Relaxed crystal structures

Gd2Bi4O9 (I4/m), relaxed in r2SCAN:
{"group": "I4/m", "cell": {"a": 14.164, "c": 5.602}, "sites": [["Gd", "8h", 0.0709, 0.6084, 0], ["Bi", "8h", 0.2524, 0.6577, 0.5], ["Bi", "8h", 0.0396, 0.7817, 0.5], ["O", "4d", 0, 0.5, 0.25], ["O", "16i", 0.1965, 0.5387, 0.2453], ["O", "16i", 0.1507, 0.7273, 0.2672]]}

Gd4Bi2O9 (I4/m), relaxed in r2SCAN:
{"group": "I4/m", "cell": {"a": 13.643, "c": 5.635}, "sites": [["Gd", "8h", 0.0661, 0.6174, 0], ["Gd", "8h", 0.2483, 0.6734, 0.5], ["Bi", "8h", 0.0229, 0.7957, 0.5], ["O", "4d", 0, 0.5, 0.25], ["O", "16i", 0.2006, 0.5518, 0.2439], ["O", "16i", 0.1414, 0.7557, 0.2582]]}

GdBiO3 (P21/m), relaxed in r2SCAN:
{"group": "P2_1/m", "cell": {"a": 9.238, "b": 3.927, "c": 9.616, "beta": 113.12}, "sites": [["Gd", "2e", 0.8198, 0.25, 0.4665], ["Gd", "2e", 0.5529, 0.25, 0.6761], ["Bi", "2e", 0.0737, 0.25, 0.188], ["Bi", "2e", 0.3217, 0.25, 0.9306], ["O", "2e", 0.2966, 0.25, 0.693], ["O", "2e", 0.4262, 0.75, 0.5521], ["O", "2e", 0.0399, 0.25, 0.3979], ["O", "2e", 0.1602, 0.75, 0.2811], ["O", "2e", 0.3008, 0.25, 0.1843], ["O", "2e", 0.4273, 0.75, 0.0299]]}

GdBiO3 (Ama2), relaxed in r2SCAN:
{"group": "Ama2", "cell": {"a": 5.613, "b": 16.749, "c": 15.478}, "sites": [["Gd", "4b", 0.25, 0.074, 0], ["Gd", "4b", 0.75, 0.0791, 0.1699], ["Gd", "4b", 0.75, 0.0769, 0.8293], ["Gd", "4b", 0.25, 0.2309, 0.1799], ["Bi", "4b", 0.25, 0.2327, 0.8216], ["Bi", "4b", 0.75, 0.2269, -0.0017], ["Bi", "4b", 0.25, 0.0812, 0.3366], ["Bi", "4b", 0.25, 0.083, 0.6605], ["O", "4a", 0, 0, 0.0906], ["O", "4a", 0, 0, 0.9073], ["O", "4a", 0, 0, 0.2728], ["O", "4a", 0, 0, 0.7232], ["O", "8c", 0.9932, 0.172, 0.0867], ["O", "8c", 0.991, 0.1665, 0.9105], ["O", "8c", 0.0131, 0.1603, 0.2702], ["O", "8c", 0.0116, 0.1644, 0.725]]}

GdBiO3 (P42/m), relaxed in r2SCAN:
{"group": "P4_2/m", "cell": {"a": 13.865, "c": 5.63}, "sites": [["Gd", "4j", 0.063, 0.1175, 0], ["Gd", "4j", 0.2393, 0.1778, 0.5], ["Gd", "4j", 0.5715, 0.6101, 0.5], ["Bi", "4j", 0.0162, 0.2919, 0.5], ["Bi", "4j", 0.761, 0.6608, 0], ["Bi", "4j", 0.539, 0.7874, 0], ["O", "2e", 0, 0, 0.25], ["O", "2f", 0.5, 0.5, 0.25], ["O", "8k", 0.1981, 0.0566, 0.244], ["O", "8k", 0.1321, 0.2509, 0.2596], ["O", "8k", 0.6981, 0.5377, 0.7426], ["O", "8k", 0.6564, 0.7398, 0.7628]]}

GdBi3O6 (P-4), relaxed in r2SCAN:
{"group": "P-4", "cell": {"a": 11.228, "c": 5.703}, "sites": [["Gd", "4h", 0.1497, 0.1331, 0.2395], ["Bi", "4h", 0.6451, 0.6129, 0.2822], ["Bi", "4h", 0.3391, 0.0894, 0.7271], ["Bi", "4h", 0.8497, 0.6378, 0.7931], ["O", "4h", 0.1949, 0.0078, 0.538], ["O", "4h", 0.681, 0.5419, 0.6181], ["O", "4h", 0.2386, -0.0125, 0.012], ["O", "4h", 0.8328, 0.5593, 0.122], ["O", "4h", 0.2878, 0.2304, 0.432], ["O", "4h", 0.2619, 0.229, 0.9297]]}

GdBi3O6 (C2/c), relaxed in r2SCAN:
{"group": "C2/c", "cell": {"a": 11.952, "b": 10.594, "c": 5.707, "beta": 89.5}, "sites": [["Gd", "4e", 0, 0.1126, 0.25], ["Bi", "4e", 0, 0.3645, 0.75], ["Bi", "8f", 0.2165, 0.1446, 0.7595], ["O", "8f", 0.1157, 0.0276, -0.0336], ["O", "8f", 0.1497, 0.3019, 0.9576], ["O", "8f", 0.0846, 0.2407, 0.5255]]}

Gd2Bi4O9 (Ibam), relaxed in r2SCAN:
{"group": "Ibam", "cell": {"a": 10.968, "b": 16.828, "c": 5.607}, "sites": [["Gd", "8j", 0.1141, 0.0801, 0], ["Bi", "8j", 0.1288, 0.7684, 0], ["Bi", "8j", 0.1523, 0.4172, 0], ["O", "4a", 0, 0, 0.25], ["O", "8f", 0.2615, 0, 0.25], ["O", "8g", 0, 0.1679, 0.25], ["O", "16k", 0.2489, 0.1606, 0.2679]]}
